Relaxed crystal structures

Re2Sb4O13 (P-1), relaxed in r2SCAN+rVV10:
{"group": "P-1", "cell": {"a": 7.662, "b": 9.291, "c": 9.939, "alpha": 71.89, "beta": 68.98, "gamma": 65.77}, "sites": [["Re", "2i", 0.1544, 0.1645, 0.1291], ["Re", "2i", 0.3288, 0.0402, 0.7196], ["Sb", "2i", 0.1917, 0.7724, 0.4636], ["Sb", "2i", 0.2237, 0.4118, 0.3907], ["Sb", "2i", 0.2882, 0.6601, 0.0481], ["Sb", "2i", 0.3305, 0.455, 0.7654], ["O", "2i", 0.0541, 0.6861, 0.9275], ["O", "2i", 0.0628, 0.5991, 0.5077], ["O", "2i", 0.1396, 0.1971, 0.2953], ["O", "2i", 0.1478, 0.1141, 0.869], ["O", "2i", 0.151, 0.5241, 0.2069], ["O", "2i", 0.1496, 0.9731, 0.1661], ["O", "2i", 0.2219, 0.0716, 0.5824], ["O", "2i", 0.3257, 0.6547, 0.62], ["O", "2i", 0.3742, 0.1807, 0.0066], ["O", "2i", 0.3746, 0.6265, 0.3189], ["O", "2i", 0.4272, 0.5002, 0.9078], ["O", "2i", 0.4442, 0.8367, 0.7713], ["O", "2i", 0.4963, 0.1445, 0.6553]]}

BiRe3O12 (P63/m), relaxed in r2SCAN+rVV10:
{"group": "P6_3/m", "cell": {"a": 9.574, "c": 6.323}, "sites": [["Bi", "2c", "1/3", "2/3", 0.25], ["Re", "6h", 0.3897, 0.0984, 0.25], ["O", "6h", 0.0031, 0.189, 0.25], ["O", "6h", 0.0348, 0.498, 0.25], ["O", "12i", 0.2212, 0.7613, 0.5264]]}

NaAgRe2O8 (I-4), relaxed in r2SCAN+rVV10:
{"group": "I-4", "cell": {"a": 5.287, "c": 11.497}, "sites": [["Re", "2a", 0, 0, 0], ["Re", "2d", 0, 0.5, 0.75], ["Ag", "2b", 0, 0, 0.5], ["Na", "2c", 0, 0.5, 0.25], ["O", "8g", 0.1386, 0.7671, 0.0852], ["O", "8g", 0.8588, 0.7323, 0.6654]]}

KAgRe2O8 (I-4), relaxed in r2SCAN+rVV10:
{"group": "I-4", "cell": {"a": 5.462, "c": 11.867}, "sites": [["Re", "2a", 0, 0, 0], ["Re", "2d", 0, 0.5, 0.75], ["Ag", "2b", 0, 0, 0.5], ["K", "2c", 0, 0.5, 0.25], ["O", "8g", 0.1445, 0.7805, 0.0816], ["O", "8g", 0.8759, 0.7291, 0.6663]]}

HgReO4 (P-1), relaxed in r2SCAN:
{"group": "P-1", "cell": {"a": 5.726, "b": 5.214, "c": 8.419, "alpha": 66.45, "beta": 68.08, "gamma": 89.56}, "sites": [["Hg", "2i", 1.0052, 1.092, 0.1177], ["Re", "2i", 0.6632, 0.5703, 0.6915], ["O", "2i", 0.6991, 0.7503, 0.46], ["O", "2i", 0.669, 0.2166, 0.7435], ["O", "2i", -0.0808, 0.7001, 0.7199], ["O", "2i", 0.3739, 0.6019, 0.8431]]}

TlReO4 (Pnma), relaxed in r2SCAN+rVV10:
{"group": "Pnma", "cell": {"a": 5.287, "b": 5.788, "c": 13.284}, "sites": [["Re", "4c", 0.9518, 0.25, 0.12], ["Tl", "4c", 0.0362, 0.25, 0.6304], ["O", "8d", 0.0335, 0.0065, 0.1883], ["O", "4c", 0.1103, 0.25, 0.0065], ["O", "4c", 0.6285, 0.25, 0.0973]]}

LiReO4 (P2/c), relaxed in r2SCAN+rVV10:
{"group": "P2/c", "cell": {"a": 4.664, "b": 5.808, "c": 4.741, "beta": 89.64}, "sites": [["Re", "2e", 0, 0.1876, 0.25], ["Li", "2f", 0.5, 0.68, 0.25], ["O", "4g", 0.2151, 0.8973, 0.4413], ["O", "4g", 0.247, 0.3693, 0.4021]]}

Na2AgRe3O12 (C2/c), relaxed in r2SCAN+rVV10:
{"group": "C2/c", "cell": {"a": 7.469, "b": 11.492, "c": 11.811, "beta": 108.44}, "sites": [["Ag", "4e", 0, 0.6246, 0.25], ["Na", "8f", 0.1672, 0.8749, 0.083], ["Re", "4e", 0, 0.1236, 0.25], ["Re", "8f", 0.1671, 0.3742, 0.0836], ["O", "8f", 0.1704, 0.0385, 0.2186], ["O", "8f", 0.1089, 0.2084, 0.374], ["O", "8f", 0.3368, 0.4592, 0.0518], ["O", "8f", 0.9948, 0.4588, 0.1135], ["O", "8f", 0.2759, 0.2906, 0.2089], ["O", "8f", 0.0587, 0.2881, 0.9603]]}

LiMg2ReO6 (R3), relaxed in r2SCAN:
{"group": "R3", "cell": {"a": 5.101, "c": 13.729}, "sites": [["Re", "3a", 0, 0, 0.155], ["Li", "3a", 0, 0, 0.3579], ["Mg", "3a", 0, 0, 0.8576], ["Mg", "3a", 0, 0, 0.6465], ["O", "9b", 0.287, -0.0126, 0.2425], ["O", "9b", 0.3281, 0.2798, 0.0853]]}

CsAg3Re4O16 (C2), relaxed in r2SCAN:
{"group": "C2", "cell": {"a": 7.767, "b": 11.285, "c": 8.834, "beta": 87.46}, "sites": [["Cs", "2a", 0, 0.5, 0], ["Ag", "2b", 0, 0.0176, 0.5], ["Ag", "4c", 0.7609, 0.2573, 0.2765], ["Re", "2a", 0, 0.024, 0], ["Re", "2b", 0, 0.5032, 0.5], ["Re", "4c", 0.7746, 0.7606, 0.2968], ["O", "4c", 0.1568, 0.1152, 0.9151], ["O", "4c", 0.0972, 0.9392, 0.1357], ["O", "4c", 0.1817, 0.5898, 0.4609], ["O", "4c", 0.0364, 0.414, 0.6552], ["O", "4c", 0.5929, 0.6718, 0.3227], ["O", "4c", 0.9562, 0.6759, 0.2524], ["O", "4c", 0.7473, 0.8499, 0.1431], ["O", "4c", 0.8136, 0.8472, 0.4559]]}

AgReO4 (Pnma), relaxed in r2SCAN+rVV10:
{"group": "Pnma", "cell": {"a": 4.707, "b": 5.729, "c": 12.934}, "sites": [["Re", "4c", 0.0776, 0.25, 0.111], ["Ag", "4c", 0.8935, 0.25, 0.6741], ["O", "8d", 0.1943, 1.0006, 0.1747], ["O", "4c", 0.1849, 0.25, 0.9829], ["O", "4c", 0.7124, 0.25, 0.1138]]}
